Relaxed structures: P21/c La2SiO5(100) on I41/a AgTcO4(112)

1 cell of La2SiO5(100) on 1 of AgTcO4(112), with [001] along [11-1]; the film is strained by −1.5% and −2.8% in the plane and +2.6% along its normal. The learned potential PET-MAD placed the film on the substrate, for up to three pairs of terminations. DFT then relaxed up to 6 Å on each side of the interface, with the rest of the substrate held and the rest of the film rigid, and the same atoms of each slab alone.

The interface (16 Ag, 24 La, 124 O, 12 Si and 16 Tc atoms), relaxed in r2SCAN+rVV10:
192
Lattice="6.8126 0 0 0 7.3915 0 0 0 64.8" pbc="T T F"
O 3.232 5.63 6.573
O 0.077 6.074 7.411
O 4.739 0.395 7.774
O 0.509 1.439 7.963
Tc 3.057 5.36 8.217
Tc 6.343 0.043 8.284
O 2.056 3.944 8.417
Ag 2.91 1.669 8.525
Ag 6.538 3.751 8.482
O 4.607 5 8.914
O 2.357 6.743 8.993
O 5.067 2.204 9.829
O 6.392 7.059 9.98
O 2.176 2.272 10.731
O 0.025 4.046 10.916
O 2.59 5.049 11.255
Ag 1.599 7.326 11.431
Tc 5.007 1.827 11.51
Tc 1.588 3.676 11.548
Ag 5.008 5.564 11.457
O 4.011 0.427 11.716
O 6.566 1.476 12.159
O 4.371 3.203 12.331
O 0.255 5.895 12.97
O 1.535 3.345 13.238
O 4.222 6.008 13.838
O 2.038 0.351 14.018
O 4.603 1.384 14.428
Tc 3.601 0 14.657
Ag 0.194 1.848 14.657
Ag 3.601 3.696 14.657
Tc 0.194 5.544 14.657
O 6.005 4.16 14.886
O 1.756 5.192 15.295
O 6.386 6.927 15.476
O 2.26 2.199 16.075
O 3.54 7.04 16.343
O 6.226 2.312 16.942
O 4.043 4.047 17.123
O 6.607 5.079 17.532
Ag 5.606 0 17.761
Tc 2.199 1.848 17.761
Tc 5.606 3.696 17.761
Ag 2.199 5.544 17.761
O 1.197 0.464 17.99
O 3.761 1.497 18.399
O 1.578 3.232 18.58
O 4.265 5.895 19.18
O 5.545 3.345 19.448
O 1.419 6.008 20.047
O 6.048 0.351 20.228
O 1.8 1.384 20.637
Tc 0.798 0 20.866
Ag 4.204 1.848 20.866
Ag 0.798 3.696 20.866
Tc 4.204 5.544 20.866
O 3.202 4.16 21.095
O 5.766 5.192 21.504
O 3.583 6.927 21.685
O 6.27 2.199 22.284
O 0.737 7.04 22.552
O 3.424 2.312 23.151
O 1.241 4.047 23.332
O 3.805 5.079 23.741
Ag 2.803 0 23.971
Tc 6.209 1.848 23.971
Tc 2.803 3.696 23.971
Ag 6.209 5.544 23.971
O 5.207 0.464 24.2
O 0.959 1.497 24.609
O 5.588 3.232 24.79
O 1.462 5.895 25.389
O 2.742 3.345 25.657
O 5.491 6.064 26.341
O 3.285 0.397 26.433
O 5.811 1.436 26.916
Tc 4.818 0.043 27.143
Ag 1.404 1.876 27.062
Ag 4.836 3.748 27.067
Tc 1.462 5.602 27.094
O 0.444 4.228 27.439
O 3.047 5.239 27.632
O 0.903 7.007 27.894
O 3.481 2.255 28.543
O 4.684 7.125 28.835
O 0.705 2.384 29.329
O 5.348 4.26 29.542
O 1.197 5.17 29.946
Tc 0.132 3.825 30.051
Tc 3.454 1.813 30.201
O 2.503 0.42 30.503
O 5.029 1.53 30.873
Ag 4.698 6.11 30.988
O 2.829 3.126 31.125
Ag 0.653 6.903 31.553
O 0.034 3.536 31.761
O 5.64 6.709 33.022
O 2.279 6.448 33.328
La 5.548 2.019 33.381
La 2.102 3.998 33.403
O 4.411 4.332 33.429
O 0.947 1.429 33.466
Si 5.471 5.424 34.013
Si 2.114 0.474 34.079
O 3.372 1.537 34.099
O 6.781 4.462 34.264
O 5.183 5.92 35.568
O 1.882 0.197 35.704
O 5.629 2.062 35.764
O 2.231 3.926 35.775
La 3.367 2.05 36.608
La 6.763 3.957 36.638
La 6.511 0.23 36.956
La 3.105 5.786 36.952
O 4.287 0.239 37.834
O 0.865 5.772 37.825
O 1.176 2.186 37.913
O 4.587 3.838 37.913
O 6.577 0.669 39.42
O 3.167 5.352 39.42
Si 0.978 1.766 39.488
Si 4.38 4.256 39.49
O 2.22 0.893 40.081
O 5.62 5.13 40.085
La 4.467 0.063 40.301
La 1.058 5.958 40.3
O 0.734 2.989 40.491
O 4.136 3.034 40.493
O 2.858 6.687 42.118
O 6.271 6.732 42.117
La 2.532 2.261 42.308
La 5.941 3.76 42.311
O 4.781 1.431 42.528
O 1.374 4.591 42.525
Si 6.024 0.561 43.122
Si 2.616 5.463 43.12
O 0.422 1.661 43.192
O 3.828 4.365 43.184
O 5.823 0.163 44.702
O 2.416 5.859 44.7
O 2.713 2.111 44.789
O 6.12 3.912 44.787
La 0.494 2.074 45.669
La 3.899 3.949 45.662
La 3.628 0.253 45.967
La 0.221 5.768 45.968
O 1.408 0.215 46.846
O 4.814 5.807 46.842
O 5.111 2.165 46.932
O 1.706 3.858 46.933
O 3.699 0.669 48.444
O 0.289 5.352 48.443
Si 4.912 1.766 48.511
Si 1.503 4.256 48.513
O 6.155 0.893 49.104
O 2.742 5.13 49.108
La 1.589 0.063 49.325
La 4.993 5.958 49.323
O 1.258 3.034 49.517
O 4.669 2.989 49.514
O 3.393 6.732 51.14
O 6.792 6.687 51.142
La 6.466 2.261 51.331
La 3.063 3.76 51.334
O 5.309 4.591 51.548
O 1.904 1.431 51.551
Si 3.146 0.561 52.145
Si 6.55 5.463 52.143
O 4.357 1.661 52.216
O 0.951 4.365 52.208
O 2.943 0.132 53.709
O 6.349 5.889 53.707
O 6.654 2.07 53.799
O 3.248 3.946 53.797
La 4.43 2.133 54.682
La 1.022 3.889 54.674
La 0.763 0.25 55.009
La 4.168 5.771 55.008
O 5.273 0.286 55.886
O 2.31 1.998 55.927
O 5.717 4.025 55.924
O 1.867 5.729 55.885
O 0.719 0.727 57.462
O 4.123 5.289 57.463
Si 2.021 1.744 57.565
Si 5.426 4.274 57.561
La 5.339 0.466 58.176
O 5.212 2.815 58.176
O 1.806 3.199 58.188
La 1.932 5.554 58.174
O 3.07 0.695 58.256
O 6.476 5.322 58.253

The strained slab of P21/c La2SiO5(100) alone (24 La, 60 O and 12 Si atoms), relaxed in r2SCAN+rVV10:
96
Lattice="6.8126 0 0 0 7.3915 0 0 0 38.4" pbc="T T F"
O 1.062 1.627 6.733
O 4.469 4.403 6.73
O 2.312 6.51 6.804
O 5.718 6.912 6.801
La 5.602 1.872 6.854
La 2.196 4.158 6.854
Si 2.105 0.573 7.438
Si 5.511 5.457 7.435
O 3.401 1.605 7.534
O 6.807 4.425 7.534
O 1.811 0.326 9.074
O 5.651 2.045 9.142
O 2.245 3.986 9.142
O 5.215 5.705 9.071
La 3.358 2.083 10.002
La 6.764 3.949 10
La 6.506 0.204 10.341
La 3.1 5.828 10.341
O 4.277 0.264 11.205
O 0.869 5.766 11.204
O 1.179 2.196 11.3
O 4.586 3.836 11.302
O 6.576 0.675 12.804
O 3.166 5.358 12.804
Si 0.977 1.771 12.872
Si 4.38 4.262 12.873
O 2.219 0.899 13.465
O 5.62 5.136 13.469
La 4.466 0.069 13.685
La 1.057 5.964 13.684
O 0.734 2.994 13.875
O 4.136 3.039 13.877
O 2.857 6.693 15.502
O 6.27 6.737 15.501
La 2.531 2.266 15.692
La 5.941 3.765 15.694
O 4.781 1.437 15.911
O 1.373 4.597 15.909
Si 6.024 0.566 16.506
Si 2.615 5.469 16.503
O 0.421 1.667 16.576
O 3.828 4.37 16.568
O 5.823 0.168 18.086
O 2.415 5.864 18.084
O 2.712 2.116 18.172
O 6.119 3.917 18.171
La 3.899 3.955 19.046
La 0.493 2.079 19.053
La 3.628 0.259 19.351
La 0.22 5.774 19.351
O 1.407 0.221 20.23
O 4.813 5.812 20.226
O 5.11 2.171 20.316
O 1.705 3.864 20.317
O 3.698 0.675 21.828
O 0.289 5.358 21.827
Si 4.912 1.771 21.895
Si 1.502 4.262 21.897
O 6.154 0.899 22.488
O 2.742 5.136 22.492
La 1.588 0.069 22.709
La 4.992 5.964 22.707
O 1.258 3.039 22.901
O 4.668 2.994 22.898
O 3.392 6.737 24.524
O 6.792 6.693 24.526
La 6.466 2.266 24.715
La 3.063 3.765 24.718
O 1.903 1.437 24.935
O 5.308 4.597 24.932
Si 3.146 0.566 25.529
Si 6.55 5.469 25.527
O 4.356 1.667 25.599
O 0.95 4.37 25.591
O 2.943 0.137 27.092
O 6.349 5.895 27.091
O 6.654 2.076 27.183
O 3.247 3.952 27.181
La 4.429 2.139 28.066
La 1.022 3.895 28.058
La 0.763 0.256 28.393
La 4.168 5.777 28.392
O 5.272 0.292 29.27
O 2.309 2.004 29.311
O 5.716 4.03 29.308
O 1.866 5.735 29.269
O 0.718 0.733 30.846
O 4.122 5.295 30.847
Si 2.02 1.75 30.948
Si 5.426 4.28 30.945
La 5.338 0.471 31.559
O 3.069 0.701 31.64
O 5.211 2.821 31.56
O 1.806 3.205 31.572
O 6.475 5.327 31.637
La 1.931 5.559 31.558
